Relaxed structures from a DFT study of an ordered monolayer of the phosphonic acid C12H27O3P (R-PO(OH)2 → RPO3* + H2, R = dodecyl) on bare Au(111)

They can include metastable forms, forms that only their symmetry keeps from distorting, and reference structures, such as a clean host or a free molecule. Many lattices were held, and may come from another functional. Learned potentials proposed many of the starting structures, and made any amorphous part.

A slab (12 Au, 12 C, 25 H, 3 O and 1 P atoms), relaxed in rev-vdW-DF2 with the first 6 atoms held:
53
Lattice="0 5.0219 0 -4.3491 -2.5109 0 0 0 42" pbc="T T F"
Au -1.45 -0.837 1
Au -2.899 1.674 1
Au 0 1.674 1
Au -2.899 -1.674 3.367
Au -1.45 0.837 3.367
Au 0 3.348 3.367
Au -2.884 -0.002 5.761
Au -0.005 -0.001 5.757
Au -1.46 2.516 5.758
Au -0.012 1.637 8.061
Au -2.871 1.707 8.101
Au -1.5 -0.805 8.152
O -4.318 -0.674 10.164
O -3.036 1.563 10.224
O -1.264 4.063 10.293
P -4.312 0.797 10.669
H -1.044 1.351 12.439
C -4.206 0.646 12.468
H -3.2 0.223 12.638
H -4.218 1.661 12.902
C -0.929 2.246 13.076
H -1.909 2.759 13.061
H -3.91 -1.17 14.477
H -1.714 0.003 14.49
C -0.556 1.829 14.501
H -0.431 2.727 15.138
C -1.557 0.877 15.152
H -2.544 1.374 15.236
H -0.123 4.913 16.435
C -1.109 0.388 16.53
H -2.278 3.589 16.512
C -2.094 -0.576 17.188
H -0.943 1.257 17.195
H -3.075 -0.074 17.31
H -0.639 3.418 18.416
H -2.801 2.113 18.532
C -1.616 3.925 18.544
H -1.422 -0.241 19.22
C -2.598 2.965 19.211
H -3.572 -1.548 19.35
H -1.134 1.921 20.416
H -3.287 0.623 20.579
C -2.105 2.437 20.558
C -3.085 1.487 21.242
H -1.893 3.291 21.23
H -4.06 1.998 21.372
H -1.627 0.463 22.467
C -2.596 0.981 22.6
H -3.803 -0.835 22.656
C -3.59 0.046 23.284
H -2.387 1.846 23.256
H -0.2 3.067 23.469
H -3.21 -0.316 24.253

A slab (12 Au, 12 C, 25 H, 3 O and 1 P atoms), relaxed in rev-vdW-DF2 with the first 6 atoms held:
53
Lattice="0 5.0219 0 -4.3491 -2.5109 0 0 0 42" pbc="T T F"
Au -1.45 -0.837 1
Au -2.899 1.674 1
Au 0 1.674 1
Au -2.899 -1.674 3.367
Au -1.45 0.837 3.367
Au 0 3.348 3.367
Au -2.897 -0.017 5.757
Au -0.004 0.012 5.761
Au -1.442 2.504 5.756
Au -1.492 -0.833 8.098
Au -2.859 1.677 8.054
Au -0.001 1.608 8.161
O -3.047 1.613 10.155
O -1.278 4.122 10.219
O -4.332 -0.617 10.306
P -4.326 0.89 10.668
H -2.086 0.957 12.439
C -4.243 1.086 12.465
H -0.025 4.684 12.613
H -0.769 3.092 12.909
H -2.877 -0.488 13.076
C -2.92 0.617 13.079
H -0.585 1.081 14.491
C -2.745 1.16 14.5
H -2.822 2.265 14.469
H -3.584 0.82 15.139
H -1.35 -0.327 15.236
C -1.419 0.776 15.152
H -1.292 2.511 16.438
H -3.411 -1.191 16.499
C -1.222 1.408 16.529
C -4.239 -1.468 17.181
H -2.053 1.11 17.197
H -4.175 2.454 17.299
H -4.082 0.303 18.412
H -1.859 -0.894 18.511
C -4.022 -0.796 18.536
C -2.691 -1.157 19.193
H -0.503 1.446 19.218
H -2.634 2.767 19.326
H -2.532 0.63 20.402
C -2.483 -0.469 20.542
H -0.32 4.448 20.559
H -3.326 -0.721 21.214
C -1.167 4.189 21.224
H -1.115 3.091 21.359
H -1.014 0.948 22.439
C -0.976 -0.149 22.579
H -3.148 2.233 22.641
H -1.831 -0.399 23.235
C -4.018 1.977 23.268
H -3.977 0.892 23.459
H -3.9 2.493 24.235

A slab (12 Au, 12 C, 25 H, 3 O and 1 P atoms), relaxed in rev-vdW-DF2 with the first 6 atoms held:
53
Lattice="0 5.0219 0 -4.3491 -2.5109 0 0 0 42" pbc="T T F"
Au -1.45 -0.837 1
Au -2.899 1.674 1
Au 0 1.674 1
Au -2.899 -1.674 3.367
Au -1.45 0.837 3.367
Au 0 3.348 3.367
Au -2.908 0.006 5.757
Au -4.338 2.506 5.761
Au -1.458 2.515 5.757
Au -4.326 -0.806 8.084
Au -2.954 1.704 8.145
Au -1.465 4.148 8.082
O -1.422 -0.658 10.19
O -0.154 1.586 10.2
O -2.729 1.563 10.285
P -1.421 0.822 10.672
H -3.513 -1.866 12.407
C -1.328 0.719 12.487
H -1.589 -0.325 12.723
H -2.121 1.359 12.907
H -4.156 -0.344 13.024
C -4.298 -1.44 13.058
C -4.137 -1.965 14.487
H -4.235 1.953 14.472
H -1.974 3.122 14.47
C -2.805 -1.59 15.134
H -0.62 0.911 15.122
H -2.729 -0.488 15.216
H -2.668 1.697 16.417
C -2.603 2.799 16.511
H -0.441 2.902 16.491
H -3.438 -1.931 17.178
C -1.276 3.172 17.168
H -1.221 4.272 17.286
H -1.113 1.403 18.403
H -3.252 0.106 18.515
C -1.064 2.503 18.526
C -4.09 0.365 19.191
H -1.903 2.767 19.2
H -4.041 1.464 19.321
H -3.923 -1.414 20.412
C -3.881 -0.315 20.544
H -1.719 -0.2 20.553
C -2.564 0.061 21.22
H -0.374 2.449 21.216
H -2.516 1.161 21.345
H -2.405 3.313 22.452
C -2.364 -0.61 22.58
H -0.186 4.536 22.621
H -3.212 -0.351 23.24
C -1.05 -0.221 23.253
H -1.004 0.866 23.431
H -0.924 4.297 24.225

A slab (28 Au, 24 C, 50 H, 6 O and 2 P atoms), relaxed in rev-vdW-DF2 with the first 14 atoms held:
110
Lattice="-2.8994 10.0437 0 -4.3491 -2.5109 0 0 0 42" pbc="T T F"
Au -4.349 -0.837 1
Au -1.45 -0.837 1
Au -2.899 1.674 1
Au -4.349 4.185 1
Au -1.45 4.185 1
Au -5.799 6.696 1
Au -2.899 6.696 1
Au -2.899 -1.674 3.367
Au -4.349 0.837 3.367
Au -1.45 0.837 3.367
Au -5.799 3.348 3.367
Au -2.899 3.348 3.367
Au -4.349 5.859 3.367
Au -2.899 8.37 3.367
Au -1.456 2.502 5.711
Au -2.904 10.006 5.749
Au -2.89 -0.016 5.754
Au -4.347 2.517 5.752
Au -5.797 4.999 5.805
Au -2.921 5.037 5.774
Au -4.362 7.518 5.791
Au -1.423 4.143 8.015
Au -4.394 -0.875 8.106
Au -2.916 1.599 8.081
Au -5.827 6.729 8.129
Au -1.516 -0.832 8.152
Au -4.434 4.191 8.181
Au -2.935 6.614 8.158
O -1.521 4.002 10.111
O -2.788 1.762 10.213
O -4.098 3.996 10.307
O -6.04 6.675 10.256
O -2.911 6.905 10.276
O -4.26 9.119 10.3
P -2.783 3.259 10.65
P -2.949 8.393 10.722
H -4.731 0.536 12.053
C -2.504 3.269 12.433
H -5.067 5.724 12.51
C -2.874 8.401 12.537
H -1.175 1.562 12.584
H -2.542 4.33 12.734
C -1.135 2.653 12.759
H -5.891 4.205 12.842
H -2.971 9.46 12.835
H -3.336 2.743 12.931
H -3.767 7.866 12.907
C -5.915 5.287 13.069
H -2.923 0.322 13.733
C -5.035 0.443 14.186
H -5.052 1.541 14.346
H -3.608 -1.179 14.359
H -3.567 5.448 14.434
C -3.63 -0.078 14.485
C -5.718 5.526 14.571
H -5.791 6.612 14.779
H -1.405 2.535 14.916
H -4.307 3.916 14.91
C -4.365 5.011 15.068
H -2.189 7.562 15.147
H -1.031 0.183 15.492
C -3.158 0.285 15.89
H -3.187 1.387 16.009
H -4.622 8.722 16.111
C -1.757 -0.219 16.226
H -1.905 5.237 16.262
C -4.05 5.326 16.531
H -3.877 -0.112 16.633
H -4.104 6.421 16.69
H -2.623 3.722 16.818
C -2.667 4.822 16.952
H -4.825 4.885 17.187
H -6.433 7.595 17.304
C -1.323 0.161 17.64
H -1.361 1.264 17.747
H -2.788 8.605 17.91
C -2.829 9.707 18.019
H -4.492 2.548 18.059
H -2.062 -0.234 18.366
C -2.28 5.169 18.389
H -2.317 6.268 18.525
H -5.208 1.046 18.652
C -5.239 2.148 18.773
H -3.033 4.754 19.088
H -4.637 7.483 19.166
C -6.783 7.583 19.444
H -3.922 -1.358 19.543
H -5.359 5.983 19.755
H -2.684 2.397 19.861
C -5.401 7.085 19.863
H -3.193 9.705 20.15
C -4.821 2.508 20.199
H -4.845 3.61 20.321
H -3.402 0.891 20.439
C -3.431 1.991 20.571
H -5.566 2.11 20.914
H -2.863 7.353 21.046
C -5.03 7.469 21.296
H -5.071 8.57 21.396
H -0.858 2.204 21.664
H -3.604 5.861 21.663
C -3.65 6.961 21.713
C -3.011 2.337 22
H -5.798 7.074 21.987
H -3.038 3.436 22.129
H -1.585 0.71 22.29
C -1.62 1.81 22.356
H -3.757 1.93 22.707
H -3.398 7.261 22.742
H -1.325 2.094 23.378

A slab (28 Au, 24 C, 50 H, 6 O and 2 P atoms), relaxed in rev-vdW-DF2 with the first 14 atoms held:
110
Lattice="-7.2484 2.5109 0 -5.7987 -5.0219 0 0 0 42" pbc="T T F"
Au -8.698 -3.348 1
Au -5.799 -3.348 1
Au -10.148 -0.837 1
Au -7.248 -0.837 1
Au -4.349 -0.837 1
Au -1.45 -0.837 1
Au -5.799 1.674 1
Au -7.248 -4.185 3.367
Au -11.598 -1.674 3.367
Au -8.698 -1.674 3.367
Au -5.799 -1.674 3.367
Au -2.899 -1.674 3.367
Au -7.248 0.837 3.367
Au -4.349 0.837 3.367
Au -7.281 -2.535 5.749
Au -4.344 -2.526 5.722
Au -7.237 2.464 5.741
Au -10.146 -2.569 5.774
Au -8.69 -0.018 5.765
Au -5.793 -0.04 5.778
Au -2.891 -0.036 5.803
Au -5.77 -3.377 7.98
Au -10.16 -0.896 8.133
Au -7.299 -0.925 8.116
Au -4.31 -0.914 8.147
Au -5.82 1.66 8.136
Au -8.77 -3.376 8.189
Au -1.463 -0.957 8.157
O -5.861 -3.511 10.054
O -7.151 -0.707 10.235
O -8.426 -3.405 10.327
O -4.573 -0.88 10.284
O -1.439 -0.664 10.289
O -5.7 1.434 10.276
P -7.128 -4.183 10.667
P -5.821 -0.056 10.708
H -4.964 -2.926 12.241
H -11.955 -2.143 12.237
C -6.789 -4.073 12.452
C -5.888 -0.085 12.525
C -5.293 -3.859 12.729
H -7.397 -3.24 12.847
H -6.231 -1.095 12.808
H -3.79 -0.472 12.796
H -6.681 0.625 12.821
H -4.206 1.241 12.823
H -1.362 0.019 12.913
C -4.541 0.247 13.17
H -10.11 -1.73 13.937
H -3.24 -2.519 13.985
C -4.963 -3.804 14.219
C -10.733 -0.979 14.46
H -5.589 -3.038 14.719
H -12.472 -2.256 14.703
C -4.564 0.21 14.704
H -2.458 -0.219 14.848
H -8.646 -3.522 14.906
H -4.907 -0.785 15.049
H -5.3 0.941 15.091
C -3.176 0.508 15.274
H -8.237 -1.313 15.657
H -8.659 0.401 15.753
C -10.355 -0.937 15.938
C -8.886 -0.591 16.192
H -10.583 -1.917 16.403
H -3.749 -2.713 16.462
H -0.912 0.102 16.713
H -7.131 -3.211 16.81
C -3.035 0.482 16.797
C -7.398 -4.209 17.212
H -3.319 -0.515 17.185
H -3.738 1.203 17.258
H -6.406 -0.951 17.466
H -6.838 0.759 17.574
C -8.534 -0.589 17.678
C -7.078 -0.241 17.987
H -8.767 -1.583 18.107
H -9.197 0.125 18.206
H -12.247 -2.083 18.5
H -5.426 -2.886 18.614
C -7.12 -4.228 18.714
C -5.662 -3.885 19.033
H -1.566 -0.204 19.127
H -7.791 -3.514 19.229
H -4.655 -0.623 19.352
C -6.787 -0.262 19.488
H -5.09 1.085 19.476
H -7.039 -1.264 19.889
C -5.346 0.078 19.862
H -7.471 0.443 19.998
H -10.448 -1.747 20.252
H -3.629 -2.551 20.371
C -5.317 -3.899 20.522
C -11.101 -1.037 20.798
H -12.79 -2.387 20.944
H -5.974 -3.189 21.061
H -2.945 -0.329 21.274
H -9.181 -3.637 21.415
C -5.094 0.032 21.37
H -5.352 -0.975 21.747
C -3.653 0.37 21.749
H -5.787 0.73 21.875
H -8.592 -1.419 22.012
H -9.013 0.3 22.158
C -10.728 -1.047 22.281
C -9.258 -0.709 22.53
H -10.957 -2.042 22.705
H -4.123 -2.841 22.823
H -3.493 0.322 22.838
H -9.01 -0.739 23.603

A slab (28 Au, 24 C, 50 H, 6 O and 2 P atoms), relaxed in rev-vdW-DF2 with the first 14 atoms held:
110
Lattice="-2.8994 10.0437 0 -4.3491 -2.5109 0 0 0 42" pbc="T T F"
Au -4.349 -0.837 1
Au -1.45 -0.837 1
Au -2.899 1.674 1
Au -4.349 4.185 1
Au -1.45 4.185 1
Au -5.799 6.696 1
Au -2.899 6.696 1
Au -2.899 -1.674 3.367
Au -4.349 0.837 3.367
Au -1.45 0.837 3.367
Au -5.799 3.348 3.367
Au -2.899 3.348 3.367
Au -4.349 5.859 3.367
Au -2.899 8.37 3.367
Au -2.888 -0.017 5.743
Au -4.356 2.515 5.746
Au -1.459 2.497 5.719
Au -5.806 5.005 5.804
Au -2.926 5.029 5.77
Au -4.361 7.519 5.781
Au -2.903 10.009 5.763
Au -1.484 4.109 8.022
Au -4.354 -0.852 8.119
Au -1.486 -0.815 8.15
Au -2.882 1.624 8.07
Au -2.913 6.642 8.148
Au -5.882 6.696 8.142
Au -4.397 4.201 8.163
O -1.289 4.145 10.116
O -3.062 1.612 10.209
O -4.34 3.863 10.296
O -3.114 6.795 10.271
O -5.701 6.864 10.268
O -4.372 9.061 10.305
P -4.36 2.356 10.647
P -4.386 7.564 10.726
H -1.006 2.68 12.064
C -4.502 2.126 12.431
H -5.336 5.542 12.523
C -4.415 7.498 12.541
H -3.67 0.13 12.591
H -5.408 2.683 12.728
C -4.639 0.633 12.766
H -3.605 5.506 12.836
H -5.287 8.103 12.849
H -3.636 2.596 12.928
H -3.506 8.01 12.906
C -4.531 6.062 13.074
H -1.701 1.01 13.751
C -5.12 0.399 14.195
H -4.408 -1.639 14.383
H -1.718 3.465 14.352
H -5.821 4.104 14.449
C -1.007 1.433 14.503
C -4.821 6.011 14.579
H -5.724 6.616 14.795
H -4.4 0.824 14.92
H -4.126 3.986 14.929
C -5.047 4.582 15.081
H -3.995 6.485 15.146
H -2.524 -0.689 15.502
C -1.56 1.208 15.907
H -2.502 1.782 16.021
H -3.782 9.207 16.138
C -1.822 -0.259 16.242
H -2.117 5.078 16.269
C -5.481 4.473 16.544
H -0.86 1.635 16.652
H -6.404 5.068 16.697
H -4.804 2.439 16.852
C -5.738 3.025 16.969
H -4.715 4.928 17.203
H -6.25 7.69 17.313
C -2.382 -0.445 17.651
H -3.324 0.133 17.746
H -4.602 7.564 17.937
C -5.542 8.143 18.033
H -2.864 3.466 18.054
H -1.683 0.005 18.383
C -1.907 5.377 18.398
H -2.846 5.954 18.514
H -1.217 3.344 18.68
C -2.16 3.918 18.781
H -5.536 3.316 19.108
H -2.698 8.587 19.17
H -4.132 -1.47 19.538
C -6.088 7.998 19.453
H -5.398 5.975 19.793
H -3.645 1.815 19.853
C -6.34 6.552 19.877
C -2.711 3.739 20.195
H -5.384 8.471 20.164
H -3.662 4.3 20.292
H -1.997 1.715 20.478
C -2.946 2.278 20.577
H -2.015 4.201 20.922
H -3.487 6.992 21.048
C -6.885 6.43 21.3
H -3.478 9.517 21.375
H -4.411 0.148 21.661
H -6.189 4.404 21.708
C -2.779 7.494 21.727
C -3.492 2.1 21.994
H -6.179 6.914 22.002
H -4.441 2.661 22.088
H -2.774 0.069 22.347
C -3.72 0.636 22.369
H -2.793 2.565 22.714
H -3.189 7.432 22.747
H -4.147 0.535 23.379

A slab (16 Au, 12 C, 25 H, 3 O and 1 P atoms), relaxed in rev-vdW-DF2 with the first 8 atoms held:
57
Lattice="-2.8994 5.0219 0 -4.3491 -2.5109 0 0 0 42" pbc="T T F"
Au -4.349 -0.837 1
Au -1.45 -0.837 1
Au -5.799 1.674 1
Au -2.899 1.674 1
Au -2.899 -1.674 3.367
Au -4.349 0.837 3.367
Au -1.45 0.837 3.367
Au -2.899 3.348 3.367
Au -4.319 2.517 5.738
Au -4.306 -2.48 5.778
Au -5.776 0.003 5.766
Au -2.886 0.011 5.76
Au -5.752 1.726 8.1
Au -2.777 1.718 8.076
Au -4.293 4.198 8.107
Au -4.26 -0.858 8.189
O -2.982 1.618 10.179
O -5.564 1.656 10.231
O -4.272 -0.596 10.364
P -4.275 0.918 10.701
H -3.346 3.145 12.056
C -4.19 1.199 12.491
H -5.048 3.192 12.519
H -3.294 0.663 12.849
C -4.081 2.712 12.757
H -5.074 0.744 12.97
H -7.075 2.407 13.596
H -1.489 0.069 14.156
C -3.651 3.054 14.183
H -2.705 2.524 14.416
C -3.439 4.559 14.364
H -4.394 2.684 14.916
H -3.433 -0.74 15.141
H -5.096 -0.539 15.7
C -2.937 4.949 15.752
C -4.153 -1.082 15.909
H -6.341 1.897 15.964
H -0.757 -0.417 16.519
H -2.686 1.158 16.696
C -3.643 -0.691 17.295
H -4.35 1.354 17.251
H -2.699 -1.234 17.502
C -3.408 0.81 17.46
H -4.362 -1.037 18.062
H -1.948 3.049 18.27
H -3.622 3.234 18.799
C -2.903 1.194 18.85
C -2.679 2.696 19.022
H -1.958 0.655 19.056
H -3.624 0.84 19.612
H -5.614 2.46 19.837
H -4.382 -2.393 20.425
C -2.199 3.086 20.42
H -5.606 0.039 20.642
C -6.337 2.08 20.578
H -2.933 2.731 21.168
H -5.959 2.339 21.58

A slab (16 Au atoms), relaxed in rev-vdW-DF2 with the first 8 atoms held:
16
Lattice="-2.8994 5.0219 0 -4.3491 -2.5109 0 0 0 42" pbc="T T F"
Au -4.349 -0.837 1
Au -1.45 -0.837 1
Au -5.799 1.674 1
Au -2.899 1.674 1
Au -2.899 -1.674 3.367
Au -4.349 0.837 3.367
Au -1.45 0.837 3.367
Au -2.899 3.348 3.367
Au -2.909 -0.001 5.756
Au -0.011 -0.002 5.757
Au -4.358 2.51 5.758
Au -1.46 2.509 5.757
Au -4.365 -0.842 8.171
Au -1.466 -0.842 8.169
Au -5.815 1.668 8.172
Au -2.917 1.67 8.17

A slab (16 Au, 12 C, 25 H, 3 O and 1 P atoms), relaxed in rev-vdW-DF2 with the first 8 atoms held:
57
Lattice="5.7987 0 0 2.8994 5.0219 0 0 0 42" pbc="T T F"
Au 2.899 1.674 1
Au 5.799 1.674 1
Au 4.349 4.185 1
Au 7.248 4.185 1
Au 1.45 0.837 3.367
Au 4.349 0.837 3.367
Au 2.899 3.348 3.367
Au 5.799 3.348 3.367
Au 4.345 2.508 5.746
Au 7.25 2.534 5.733
Au 2.924 5.019 5.754
Au 5.8 5.018 5.787
Au 2.903 1.679 8.079
Au 5.822 1.695 8.103
Au 7.261 4.239 8.123
Au 4.395 4.195 8.175
O 2.496 1.892 10.169
O 4.293 3.749 10.32
O 7.586 4.376 10.263
P 2.847 3.321 10.703
H 6.646 2.108 12.125
C 2.725 3.14 12.498
H 3.452 2.352 12.759
C 7.097 2.736 12.915
H 6.464 3.639 12.982
H 3.058 4.076 12.978
H 5.153 1.057 13.804
H 1.89 1.038 14.102
C 1.276 1.952 14.227
C 5.663 1.552 14.655
H 5.069 2.462 14.873
H 1.76 2.536 15.035
H 6.598 4.769 15.452
H 3.318 4.727 15.633
C 5.636 0.62 15.866
C 4.225 0.224 16.302
H 3.644 1.137 16.541
H 6.162 1.101 16.714
H 5.163 3.431 17.101
H 7.683 3.387 17.264
C 7.104 4.302 17.505
C 5.695 3.907 17.948
H 5.117 4.821 18.189
H 7.636 4.777 18.352
H 3.729 2.111 18.76
H 6.252 2.048 18.904
C 5.68 2.964 19.151
C 4.273 2.575 19.606
H 3.705 3.491 19.863
H 6.22 3.437 19.995
H 2.285 0.764 20.418
H 4.826 0.706 20.544
C 4.257 1.621 20.801
C 2.842 1.243 21.241
H 2.272 2.136 21.546
H 4.799 2.086 21.645
H 2.851 0.543 22.091

A slab (16 Au, 12 C, 25 H, 3 O and 1 P atoms), relaxed in rev-vdW-DF2 with the first 8 atoms held:
57
Lattice="-2.8994 5.0219 0 -4.3491 -2.5109 0 0 0 42" pbc="T T F"
Au -4.349 -0.837 1
Au -1.45 -0.837 1
Au -5.799 1.674 1
Au -2.899 1.674 1
Au -2.899 -1.674 3.367
Au -4.349 0.837 3.367
Au -1.45 0.837 3.367
Au -2.899 3.348 3.367
Au -4.326 2.525 5.748
Au -4.332 -2.498 5.761
Au -5.75 0.014 5.762
Au -2.887 0.002 5.772
Au -1.405 -0.798 8.069
Au -5.683 1.702 8.094
Au -2.812 1.728 8.124
Au -4.278 -0.751 8.194
O -5.928 1.708 10.223
O -4.162 4.263 10.185
O -4.318 -1.059 10.365
P -2.864 4.96 10.701
H -3.781 2.733 12.069
H -2.076 2.69 12.527
C -2.936 4.683 12.492
C -3.043 3.171 12.766
H -0.93 0.199 12.854
H -6.396 2.629 12.961
H -4.379 0.96 13.62
H -2.717 0.803 14.195
C -3.468 2.836 14.196
C -3.672 1.331 14.39
H -4.417 3.362 14.427
H -2.725 3.215 14.925
H -5.116 -0.908 15.184
H -3.455 -1.088 15.761
C -4.182 0.953 15.78
C -4.405 -0.55 15.955
H -5.133 1.488 15.977
H -3.47 1.312 16.548
H -1.501 -0.287 16.759
C -4.924 -0.927 17.342
H -2.741 4.569 17.343
C -0.795 0.082 17.528
H -1.527 2.119 17.531
H -4.217 -0.562 18.111
H -5.126 2.855 18.353
C -1.317 -0.284 18.918
H -3.463 2.708 18.929
H -2.274 0.243 19.097
C -4.42 3.236 19.116
H -0.615 0.096 19.685
H -5.799 0.947 19.938
C -4.933 2.867 20.509
H -4.152 0.833 20.595
H -2.994 -1.636 20.69
C -5.115 1.361 20.697
H -4.23 3.256 21.27
H -5.526 1.118 21.69

A slab (16 Au atoms), relaxed in rev-vdW-DF2 with the first 8 atoms held:
16
Lattice="5.7987 0 0 2.8994 5.0219 0 0 0 42" pbc="T T F"
Au 2.899 1.674 1
Au 5.799 1.674 1
Au 4.349 4.185 1
Au 7.248 4.185 1
Au 1.45 0.837 3.367
Au 4.349 0.837 3.367
Au 2.899 3.348 3.367
Au 5.799 3.348 3.367
Au 0.01 0.007 5.738
Au 2.904 0.003 5.738
Au 4.353 2.513 5.738
Au 7.251 2.519 5.737
Au 2.903 1.684 8.172
Au 5.809 1.684 8.176
Au 4.359 4.189 8.175
Au 7.26 4.199 8.175
